Relaxed structures from a DFT study of S substituting for Sc at the Σ3 (112)[1-10] symmetric tilt grain boundary in L12 Al3Sc

They can include metastable forms and reference structures, such as a clean host or a free molecule. Learned potentials proposed many of the starting structures, and made any amorphous part.

A slab (Al180SSc59, net moment 0.3 μB), relaxed in r2SCAN with the first 40 atoms held:
240
Lattice="11.5587 7.0782 0 -11.5587 7.0782 0 0 0 37.88" pbc="T T F"
Sc -2.837 4.815 17.928
Sc 2.929 4.818 17.918
Sc -2.837 11.892 17.928
Sc 2.929 11.896 17.918
Al -5.735 4.847 17.97
Al 0.047 4.75 18.023
Al 5.824 4.847 17.97
Al 0.047 11.828 18.023
Al -9.948 7.14 18.99
Al -1.516 7.138 18.99
Al 1.611 7.14 18.99
Al 10.043 7.139 18.99
Al -7.164 7.185 18.992
Al -4.304 7.18 18.992
Al 4.395 7.185 18.992
Al 7.255 7.18 18.992
Sc 0.047 2.251 20.009
Sc 0.047 9.329 20.009
Al -7.126 4.617 20.231
Al -4.346 4.615 20.234
Al 4.433 4.617 20.231
Al 7.213 4.615 20.234
Al -1.445 4.704 20.295
Al 1.534 4.707 20.292
Al -1.445 11.782 20.295
Al 1.534 11.785 20.292
Sc -2.911 2.212 20.728
Sc 2.998 2.212 20.741
Al -5.736 9.197 20.747
Al 5.823 9.198 20.747
Sc -2.911 9.29 20.728
Sc 2.998 9.29 20.741
Al -7.139 6.947 21.748
Al 4.42 6.946 21.748
Al -10.132 7.026 21.709
Al -1.352 7.026 21.714
Al 1.427 7.026 21.709
Al 10.207 7.026 21.714
Al -4.331 6.947 21.751
Al 7.228 6.947 21.751
Al 9.415 6.752 6.288
Al -11.108 7.256 6.434
Al -2.815 7.141 6.491
Al -5.777 7.285 6.662
Al 6.101 7.271 6.684
Al -0.047 7.399 6.714
Al -1.52 2.123 7.051
Al 1.73 2.225 7.078
S 0.013 3.875 7.249
Al -4.289 9.412 7.234
Al 4.422 9.407 7.194
Al -1.64 9.512 7.233
Al 1.646 9.501 7.19
Al -7.191 9.592 7.214
Al 7.386 9.582 7.231
Sc -0.058 11.879 7.641
Al -5.581 4.807 7.893
Al 5.633 4.848 7.928
Sc -2.577 4.742 8.039
Sc 3.049 11.888 7.96
Sc 2.737 4.774 8.052
Sc -3.06 11.882 8.082
Al 4.322 7.177 8.849
Al -10.058 7.131 8.893
Al -4.218 7.141 8.92
Al 10.193 7.136 8.881
Al -7.228 7.24 8.924
Al 1.493 7.245 8.889
Al -1.44 7.231 8.971
Al 7.335 7.247 9.01
Al 2.93 2.473 9.741
Sc 0.071 2.568 9.654
Al 2.946 9.544 9.707
Al -2.794 2.457 9.75
Sc -5.734 9.549 9.786
Al -2.867 9.539 9.781
Sc 5.843 9.539 9.785
Sc 0.033 9.555 9.76
Al -7.156 4.844 10.519
Al -4.26 4.832 10.539
Al -1.378 11.935 10.499
Al 1.468 11.931 10.467
Al 7.237 4.843 10.596
Al -1.38 4.857 10.622
Al 1.488 4.863 10.606
Al 4.351 4.858 10.551
Al 0.06 0.127 11.365
Sc -8.617 7.198 11.435
Al -5.731 7.19 11.413
Sc 2.932 7.222 11.434
Al 5.813 7.198 11.422
Sc -2.848 7.2 11.469
Al 0.047 7.231 11.451
Sc 8.724 7.19 11.455
Al -1.375 2.471 12.268
Al 1.488 2.481 12.265
Al -7.183 9.56 12.281
Al -4.297 9.551 12.291
Al -1.396 9.569 12.283
Al 1.489 9.574 12.26
Al 4.391 9.555 12.274
Al 7.285 9.557 12.28
Sc -5.733 4.844 13.068
Al -2.834 4.818 13.075
Sc 0.049 4.848 13.098
Al 2.929 4.832 13.07
Sc 5.822 4.845 13.084
Al -2.835 11.907 13.084
Sc 0.05 11.934 13.057
Al 2.931 11.909 13.059
Al -10.07 7.216 13.929
Al -7.186 7.215 13.929
Al -4.283 7.212 13.939
Al 1.49 7.223 13.946
Al 4.37 7.22 13.93
Al 7.277 7.218 13.937
Al 10.17 7.214 13.939
Al -1.396 7.22 13.956
Sc -2.844 2.476 14.842
Al 0.048 2.472 14.807
Sc 2.941 2.482 14.842
Al -5.736 9.572 14.812
Al 0.044 9.562 14.809
Sc 2.941 9.565 14.832
Al 5.826 9.574 14.804
Sc -2.852 9.559 14.851
Al -7.181 4.87 15.544
Al 1.478 11.928 15.549
Al -1.389 4.847 15.561
Al 1.481 4.85 15.557
Al -4.288 4.862 15.554
Al 4.38 4.869 15.551
Al 7.275 4.869 15.553
Al -1.385 11.926 15.556
Sc -5.733 7.22 16.412
Sc 5.825 7.221 16.41
Sc 0.048 0.114 16.474
Al -8.608 7.216 16.454
Al -2.859 7.216 16.467
Sc 0.046 7.194 16.48
Al 2.95 7.223 16.46
Al 8.701 7.214 16.461
Al 1.542 9.476 17.449
Al -1.451 2.394 17.456
Al 1.544 2.394 17.455
Al -1.448 9.474 17.455
Al -7.155 9.506 17.559
Al -4.308 9.504 17.573
Al 4.404 9.507 17.555
Al 7.249 9.503 17.568
Al -2.857 4.577 22.625
Al 2.944 4.574 22.624
Al -2.857 11.655 22.625
Al 2.943 11.652 22.624
Sc -5.739 4.564 22.656
Sc 0.046 4.616 22.652
Sc 5.819 4.563 22.656
Sc 0.046 11.694 22.652
Al -1.382 2.222 23.289
Al 1.465 2.219 23.291
Al -4.29 9.28 23.35
Al -1.382 9.3 23.289
Al 1.465 9.298 23.291
Al 7.268 9.28 23.35
Al -7.175 9.281 23.355
Al 4.383 9.281 23.355
Sc -8.63 6.974 24.236
Al -5.73 6.966 24.233
Al 0.036 6.984 24.223
Sc 2.929 6.974 24.237
Al 5.828 6.966 24.233
Al 0.036 14.063 24.223
Sc -2.843 6.971 24.262
Sc 8.715 6.972 24.262
Al -7.177 4.61 25.111
Al -4.294 4.611 25.101
Al -1.399 4.612 25.09
Al 1.488 4.612 25.101
Al 4.381 4.61 25.11
Al 7.265 4.611 25.101
Al -1.399 11.69 25.089
Al 1.488 11.691 25.101
Al -2.841 2.235 25.895
Sc 0.035 2.25 25.861
Al 2.933 2.243 25.914
Sc -5.723 9.32 25.879
Al -2.841 9.313 25.895
Sc 0.035 9.328 25.861
Al 2.933 9.322 25.914
Sc 5.836 9.32 25.879
Al -10.111 6.968 26.728
Al -7.14 6.963 26.731
Al 1.448 6.968 26.729
Al 4.419 6.963 26.731
Al -4.29 6.959 26.797
Al -1.398 6.962 26.791
Al 7.269 6.959 26.797
Al 10.16 6.962 26.791
Sc -2.843 4.563 27.541
Sc -2.843 11.641 27.541
Al -5.717 4.586 27.649
Al 0.029 4.587 27.639
Sc 2.933 4.627 27.608
Al 5.842 4.586 27.65
Al 0.029 11.666 27.64
Sc 2.933 11.706 27.608
Al 1.449 2.273 28.44
Al -7.139 9.352 28.442
Al 1.449 9.352 28.44
Al 4.42 9.352 28.442
Al -1.379 2.227 28.45
Al -4.306 9.303 28.456
Al -1.379 9.305 28.45
Al 7.253 9.303 28.455
Al -8.625 7.113 28.991
Al 2.934 7.113 28.991
Al -2.844 6.848 29.33
Al 8.715 6.848 29.33
Sc -5.774 6.954 29.367
Sc 0.089 6.953 29.363
Sc 5.785 6.954 29.366
Sc 0.089 14.031 29.364
Al -7.057 4.49 30.185
Al -4.261 4.541 30.177
Al -1.425 4.542 30.18
Al 1.366 4.492 30.178
Al 4.501 4.491 30.185
Al 7.298 4.541 30.177
Al -1.426 11.621 30.18
Al 1.366 11.57 30.178
Sc -2.84 2.107 30.911
Sc 2.938 2.116 30.923
Al 0.013 2.339 30.922
Sc -2.84 9.186 30.911
Sc 2.938 9.194 30.923
Al -5.701 9.417 30.929
Al 0.013 9.417 30.922
Al 5.858 9.417 30.928
Al -8.631 6.218 31.403
Al 2.927 6.219 31.404

A slab (Al180SSc59, net moment 0.8 μB), relaxed in r2SCAN with the first 40 atoms held:
240
Lattice="11.5587 7.0782 0 -11.5587 7.0782 0 0 0 37.88" pbc="T T F"
Sc -2.837 4.815 17.928
Sc 2.929 4.818 17.918
Sc -2.837 11.892 17.928
Sc 2.929 11.896 17.918
Al -5.735 4.847 17.97
Al 0.047 4.75 18.023
Al 5.824 4.847 17.97
Al 0.047 11.828 18.023
Al -9.948 7.14 18.99
Al -1.516 7.138 18.99
Al 1.611 7.14 18.99
Al 10.043 7.139 18.99
Al -7.164 7.185 18.992
Al -4.304 7.18 18.992
Al 4.395 7.185 18.992
Al 7.255 7.18 18.992
Sc 0.047 2.251 20.009
Sc 0.047 9.329 20.009
Al -7.126 4.617 20.231
Al -4.346 4.615 20.234
Al 4.433 4.617 20.231
Al 7.213 4.615 20.234
Al -1.445 4.704 20.295
Al 1.534 4.707 20.292
Al -1.445 11.782 20.295
Al 1.534 11.785 20.292
Sc -2.911 2.212 20.728
Sc 2.998 2.212 20.741
Al -5.736 9.197 20.747
Al 5.823 9.198 20.747
Sc -2.911 9.29 20.728
Sc 2.998 9.29 20.741
Al -7.139 6.947 21.748
Al 4.42 6.946 21.748
Al -10.132 7.026 21.709
Al -1.352 7.026 21.714
Al 1.427 7.026 21.709
Al 10.207 7.026 21.714
Al -4.331 6.947 21.751
Al 7.228 6.947 21.751
Al -2.559 7.113 6.483
Al 8.999 7.113 6.483
Al 0.108 0.628 6.585
Al 0.108 7.707 6.585
Al -5.493 7.107 6.699
Al 6.064 7.108 6.699
Al 1.718 2.564 7.125
Al 1.717 9.643 7.124
Al -1.658 2.513 7.182
Al -7.132 9.399 7.236
Al 4.426 9.399 7.236
Al -1.658 9.591 7.182
Al -4.277 9.435 7.282
Al 7.281 9.435 7.282
Sc -0.049 4.976 7.475
Sc -0.05 12.054 7.475
Al -5.761 4.738 7.983
Al 5.798 4.739 7.983
Sc 3.021 4.819 8.019
Sc 3.022 11.897 8.019
Sc -2.985 4.816 8.106
Sc -2.985 11.894 8.106
Al -10.012 7.201 8.794
Al 1.546 7.201 8.794
Al -7.165 7.205 8.936
Al -1.417 7.204 8.917
Al 4.393 7.205 8.936
Al 10.142 7.204 8.917
Al -4.237 7.224 9.044
Al 7.322 7.224 9.043
Sc 0.057 2.498 9.682
Al 2.95 2.455 9.707
Al 2.95 9.534 9.706
Sc 0.057 9.576 9.683
Al -2.845 2.459 9.78
Sc -5.725 9.546 9.846
Al -2.845 9.537 9.78
Sc 5.833 9.545 9.846
Al -1.358 4.869 10.49
Al 1.458 4.877 10.46
Al -1.358 11.948 10.49
Al 1.458 11.955 10.46
Al -7.194 4.841 10.57
Al -4.292 4.839 10.613
Al 4.364 4.841 10.57
Al 7.266 4.839 10.613
Al 0.062 0.139 11.379
Sc -8.629 7.206 11.429
Al 0.062 7.217 11.379
Sc 2.929 7.207 11.429
Al -5.74 7.195 11.454
Sc -2.832 7.193 11.477
Al 5.818 7.195 11.454
Sc 8.727 7.193 11.477
Al 1.485 2.496 12.232
Al 1.485 9.574 12.232
Al -1.378 2.487 12.254
Al -7.184 9.548 12.297
Al -4.283 9.548 12.312
Al 4.374 9.548 12.297
Al 7.276 9.548 12.312
Al -1.378 9.565 12.254
Sc -5.737 4.84 13.09
Al -2.827 4.825 13.088
Al 2.92 4.835 13.065
Sc 5.822 4.84 13.09
Sc 0.05 4.854 13.052
Al -2.827 11.904 13.089
Sc 0.05 11.933 13.052
Al 2.92 11.913 13.066
Al -10.071 7.217 13.929
Al -7.194 7.213 13.937
Al -1.385 7.215 13.944
Al 1.487 7.217 13.929
Al 4.364 7.213 13.937
Al 10.174 7.215 13.943
Al -4.278 7.213 13.952
Al 7.28 7.213 13.951
Sc -2.842 2.479 14.848
Al 0.047 2.481 14.798
Sc 2.936 2.484 14.834
Al -5.735 9.572 14.82
Sc -2.842 9.557 14.847
Al 0.047 9.559 14.799
Sc 2.935 9.562 14.834
Al 5.823 9.572 14.821
Al -7.186 4.869 15.548
Al 1.477 4.852 15.547
Al 4.373 4.87 15.547
Al 1.477 11.931 15.547
Al -1.383 4.849 15.555
Al -4.282 4.866 15.556
Al 7.277 4.866 15.556
Al -1.383 11.927 15.555
Sc -5.735 7.218 16.415
Sc 5.824 7.218 16.415
Sc 0.046 0.117 16.475
Al -8.611 7.219 16.455
Al -2.857 7.215 16.464
Sc 0.047 7.195 16.476
Al 2.947 7.218 16.454
Al 8.702 7.215 16.465
Al -1.448 2.395 17.455
Al 1.543 2.396 17.45
Al -1.449 9.473 17.456
Al 1.544 9.474 17.451
Al -7.157 9.506 17.56
Al -4.31 9.503 17.575
Al 4.402 9.507 17.558
Al 7.25 9.503 17.575
Al -2.855 4.581 22.631
Al 2.942 4.574 22.624
Al -2.857 11.654 22.62
Al 2.942 11.654 22.619
Sc -5.737 4.561 22.651
Sc 0.044 4.619 22.66
Sc 5.821 4.559 22.655
Sc 0.044 11.692 22.651
Al -1.382 2.225 23.292
Al 1.461 2.222 23.292
Al -4.288 9.273 23.35
Al -1.382 9.295 23.291
Al 1.466 9.298 23.283
Al 4.382 9.28 23.349
Al 7.271 9.281 23.347
Al -7.171 9.276 23.351
Sc -8.632 6.979 24.236
Al -5.727 6.962 24.232
Al 0.038 6.984 24.226
Sc 2.925 6.974 24.239
Al 5.83 6.964 24.225
Al 0.034 14.068 24.221
Sc -2.837 6.972 24.295
Sc 8.715 6.969 24.261
Al -7.175 4.611 25.098
Al -4.289 4.607 25.1
Al -1.395 4.621 25.114
Al 1.488 4.617 25.107
Al 4.379 4.606 25.101
Al 7.26 4.607 25.093
Al -1.393 11.687 25.08
Al 1.493 11.691 25.085
Sc 0.041 9.329 25.847
Al -2.844 2.239 25.896
Al 2.935 2.249 25.912
Sc 0.031 2.263 25.877
Sc -5.716 9.313 25.877
Al -2.835 9.311 25.913
Al 2.933 9.321 25.908
Sc 5.835 9.318 25.865
Al -10.115 6.971 26.72
Al -7.151 6.967 26.72
Al 1.44 6.964 26.741
Al 4.438 6.955 26.717
Al -4.313 6.95 26.795
Al 7.275 6.963 26.785
Al 10.156 6.967 26.788
Al -1.4 6.98 26.879
Sc -2.843 11.647 27.494
Al -5.722 4.579 27.628
Sc -2.848 4.568 27.577
Sc 2.956 4.626 27.601
Al 5.856 4.58 27.639
Al 0.021 11.665 27.633
Sc 2.934 11.708 27.585
Al 0.035 4.594 27.715
Al -1.388 2.199 28.435
Al 1.479 2.269 28.442
Al -7.116 9.341 28.437
Al 7.248 9.294 28.439
Al 1.459 9.356 28.414
Al 4.426 9.355 28.426
Al -4.229 9.287 28.54
Al -1.409 9.319 28.514
Al -8.638 7.098 28.981
Al 2.976 7.117 28.968
Al 8.716 6.806 29.342
Sc -5.822 6.923 29.325
Sc 5.793 6.945 29.36
Al -2.913 6.974 29.427
Sc 0.088 14.051 29.362
Sc 0.161 6.953 29.453
Al -4.291 4.509 30.12
Al 7.301 4.498 30.073
Al -1.41 11.593 30.076
Al 1.465 4.433 30.155
Al -7.058 4.465 30.158
Al 4.562 4.457 30.214
Al 1.367 11.591 30.16
Al -1.42 4.478 30.254
Sc -2.842 2.06 30.895
Sc 3 2.058 30.933
Al 0.037 2.338 30.94
Sc 2.92 9.192 30.902
Al -5.661 9.332 30.874
Al 0.044 9.441 30.862
Al 5.855 9.405 30.916
S -1.56 6.549 31.267
Al -8.593 6.19 31.392
Al 2.984 6.213 31.373

A slab (Al180SSc59, net moment 0.8 μB), relaxed in r2SCAN with the first 40 atoms held:
240
Lattice="11.5587 7.0782 0 -11.5587 7.0782 0 0 0 37.88" pbc="T T F"
Sc -2.837 4.815 17.928
Sc 2.929 4.818 17.918
Sc -2.837 11.892 17.928
Sc 2.929 11.896 17.918
Al -5.735 4.847 17.97
Al 0.047 4.75 18.023
Al 5.824 4.847 17.97
Al 0.047 11.828 18.023
Al -9.948 7.14 18.99
Al -1.516 7.138 18.99
Al 1.611 7.14 18.99
Al 10.043 7.139 18.99
Al -7.164 7.185 18.992
Al -4.304 7.18 18.992
Al 4.395 7.185 18.992
Al 7.255 7.18 18.992
Sc 0.047 2.251 20.009
Sc 0.047 9.329 20.009
Al -7.126 4.617 20.231
Al -4.346 4.615 20.234
Al 4.433 4.617 20.231
Al 7.213 4.615 20.234
Al -1.445 4.704 20.295
Al 1.534 4.707 20.292
Al -1.445 11.782 20.295
Al 1.534 11.785 20.292
Sc -2.911 2.212 20.728
Sc 2.998 2.212 20.741
Al -5.736 9.197 20.747
Al 5.823 9.198 20.747
Sc -2.911 9.29 20.728
Sc 2.998 9.29 20.741
Al -7.139 6.947 21.748
Al 4.42 6.946 21.748
Al -10.132 7.026 21.709
Al -1.352 7.026 21.714
Al 1.427 7.026 21.709
Al 10.207 7.026 21.714
Al -4.331 6.947 21.751
Al 7.228 6.947 21.751
Al 9.007 7.145 6.495
Al -2.836 7.249 6.507
Al 0.142 0.482 6.555
S 1.355 5.962 6.646
Al -5.677 7.235 6.671
Al 6.13 7.225 6.678
Al -0.159 7.638 6.679
Al 1.682 9.598 7.145
Al -1.466 2.461 7.244
Al 4.432 9.382 7.203
Al -7.178 9.489 7.2
Al 7.428 9.536 7.236
Al -1.707 9.634 7.18
Al 1.681 2.381 7.253
Al -4.311 9.477 7.268
Sc -0.047 11.991 7.537
Al -5.648 4.787 7.919
Al 5.743 4.801 7.935
Sc 3.06 11.881 7.986
Sc -2.772 4.836 8.083
Sc 2.935 4.782 8.086
Sc -3.013 11.928 8.099
Al 1.535 7.196 8.773
Al -10.045 7.141 8.855
Al -7.216 7.225 8.929
Al 4.435 7.174 8.899
Al 10.173 7.196 8.924
Al -4.253 7.192 8.979
Al -1.495 7.245 8.967
Al 7.363 7.265 9.027
Sc 0.076 2.505 9.748
Sc 0.055 9.525 9.665
Al 2.973 9.537 9.669
Al -2.795 2.493 9.781
Al 2.931 2.464 9.775
Sc -5.746 9.552 9.807
Al -2.869 9.553 9.779
Sc 5.868 9.557 9.794
Al -7.17 4.843 10.542
Al -1.36 11.932 10.487
Al 1.469 11.924 10.452
Al -4.269 4.847 10.574
Al 1.48 4.846 10.576
Al 4.386 4.841 10.589
Al -1.354 4.876 10.57
Al 7.253 4.85 10.605
Al 0.067 0.118 11.394
Sc -8.626 7.198 11.447
Al -5.742 7.197 11.435
Al 0.036 7.218 11.42
Sc 2.918 7.199 11.375
Al 5.819 7.203 11.431
Sc -2.85 7.204 11.477
Sc 8.735 7.199 11.474
Al 1.489 9.562 12.214
Al -1.377 2.484 12.284
Al 1.489 2.485 12.278
Al 4.387 9.546 12.267
Al -7.177 9.553 12.301
Al -4.288 9.559 12.295
Al -1.385 9.567 12.254
Al 7.283 9.558 12.294
Sc -5.736 4.842 13.076
Al -2.83 4.827 13.084
Al 2.927 4.838 13.066
Sc 5.83 4.848 13.096
Sc 0.049 4.855 13.086
Al -2.828 11.906 13.084
Sc 0.055 11.924 13.052
Al 2.929 11.904 13.056
Al -10.069 7.211 13.941
Al -7.19 7.214 13.94
Al -4.283 7.216 13.946
Al 1.488 7.224 13.924
Al 4.361 7.216 13.918
Al 7.281 7.219 13.946
Al 10.174 7.212 13.949
Al -1.39 7.223 13.95
Sc -2.846 2.479 14.849
Al 0.048 2.478 14.817
Sc 2.94 2.485 14.846
Al -5.734 9.574 14.82
Sc -2.846 9.56 14.849
Al 0.046 9.558 14.797
Sc 2.937 9.563 14.822
Al 5.822 9.573 14.803
Al -7.183 4.868 15.544
Al 4.376 4.874 15.548
Al 1.479 11.925 15.547
Al -4.286 4.866 15.554
Al -1.388 4.852 15.56
Al 1.48 4.856 15.553
Al 7.278 4.87 15.556
Al -1.384 11.927 15.555
Sc -5.733 7.221 16.416
Sc 5.822 7.222 16.41
Sc 0.048 0.114 16.481
Al -8.609 7.216 16.457
Al -2.858 7.218 16.468
Sc 0.046 7.197 16.477
Al 2.947 7.222 16.453
Al 8.701 7.215 16.463
Al 1.544 9.476 17.448
Al -1.45 2.394 17.458
Al 1.545 2.395 17.457
Al -1.448 9.474 17.456
Al -7.155 9.506 17.566
Al -4.308 9.504 17.577
Al 4.402 9.507 17.552
Al 7.249 9.503 17.575
Al -2.857 4.576 22.625
Al 2.943 4.574 22.623
Al -2.857 11.655 22.625
Al 2.944 11.652 22.623
Sc -5.739 4.563 22.656
Sc 0.046 4.615 22.652
Sc 5.819 4.563 22.656
Sc 0.046 11.694 22.651
Al -1.382 2.221 23.289
Al 1.465 2.219 23.291
Al -4.29 9.28 23.35
Al -1.382 9.3 23.289
Al 1.465 9.298 23.29
Al 7.268 9.28 23.35
Al -7.175 9.281 23.356
Al 4.383 9.281 23.355
Sc -8.63 6.974 24.237
Al -5.73 6.965 24.233
Al 0.036 6.984 24.223
Sc 2.929 6.974 24.237
Al 5.828 6.965 24.233
Al 0.036 14.062 24.223
Sc -2.843 6.971 24.261
Sc 8.715 6.971 24.262
Al -7.177 4.61 25.11
Al -4.293 4.61 25.101
Al -1.399 4.611 25.089
Al 1.488 4.612 25.101
Al 4.381 4.61 25.11
Al 7.265 4.61 25.101
Al -1.4 11.689 25.089
Al 1.488 11.69 25.1
Al -2.841 2.234 25.895
Sc 0.035 2.249 25.861
Al 2.933 2.243 25.914
Sc -5.723 9.32 25.879
Al -2.841 9.313 25.895
Sc 0.035 9.328 25.861
Al 2.933 9.321 25.914
Sc 5.836 9.32 25.878
Al -10.111 6.968 26.728
Al -7.14 6.963 26.731
Al 1.448 6.968 26.728
Al 4.419 6.963 26.731
Al -4.29 6.959 26.797
Al -1.398 6.962 26.791
Al 7.269 6.959 26.797
Al 10.16 6.962 26.791
Sc -2.843 4.563 27.541
Sc -2.844 11.641 27.541
Al -5.717 4.586 27.649
Al 0.028 4.587 27.639
Sc 2.933 4.627 27.608
Al 5.842 4.586 27.649
Al 0.028 11.665 27.639
Sc 2.933 11.705 27.608
Al -1.379 2.226 28.45
Al 1.449 2.273 28.44
Al -1.379 9.305 28.45
Al -7.139 9.352 28.442
Al 1.449 9.351 28.44
Al 4.42 9.352 28.442
Al -4.306 9.302 28.455
Al 7.253 9.302 28.455
Al -8.625 7.113 28.991
Al 2.934 7.113 28.991
Al -2.844 6.848 29.329
Al 8.715 6.848 29.329
Sc -5.774 6.953 29.366
Sc 0.089 6.952 29.363
Sc 5.785 6.953 29.366
Sc 0.089 14.03 29.363
Al -7.057 4.49 30.185
Al -4.261 4.541 30.177
Al -1.426 4.542 30.18
Al 1.366 4.492 30.178
Al 4.501 4.49 30.185
Al 7.298 4.541 30.177
Al -1.426 11.62 30.18
Al 1.366 11.57 30.177
Sc -2.84 2.107 30.91
Sc 2.938 2.115 30.923
Al 0.013 2.339 30.922
Sc -2.841 9.185 30.911
Sc 2.938 9.194 30.923
Al -5.701 9.417 30.928
Al 0.013 9.417 30.922
Al 5.858 9.416 30.928
Al -8.631 6.218 31.403
Al 2.927 6.219 31.404
